Relaxed crystal structures

ScFeB2 (Pnma), relaxed in r2SCAN:
{"group": "Pnma", "cell": {"a": 5.519, "b": 5.003, "c": 5.898}, "sites": [["Sc", "4c", 0.0068, 0.25, 0.1622], ["Fe", "4c", 0.1803, 0.25, 0.6815], ["B", "8d", 0.1371, 0.5785, 0.4608]]}

NbCoB2 (Pnma), relaxed in r2SCAN:
{"group": "Pnma", "cell": {"a": 5.911, "b": 3.155, "c": 8.134}, "sites": [["Nb", "4c", 0.8632, 0.25, 0.6321], ["Co", "4c", 0.5093, 0.25, 0.3873], ["B", "4c", 0.2699, 0.25, 0.5766], ["B", "4c", 0.8351, 0.25, 0.3285]]}

VCoB2 (Pnma), relaxed in r2SCAN:
{"group": "Pnma", "cell": {"a": 5.733, "b": 3.028, "c": 7.822}, "sites": [["V", "4c", 0.8669, 0.25, 0.6282], ["Co", "4c", 0.513, 0.25, 0.3845], ["B", "4c", 0.2587, 0.25, 0.5744], ["B", "4c", 0.8471, 0.25, 0.3325]]}

PaMnB2 (Pnma), relaxed in r2SCAN:
{"group": "Pnma", "cell": {"a": 5.687, "b": 5.166, "c": 6.269}, "sites": [["Pa", "4c", -0.0063, 0.25, 0.1515], ["Mn", "4c", 0.1842, 0.25, 0.6865], ["B", "8d", 0.1291, 0.5835, 0.4576]]}
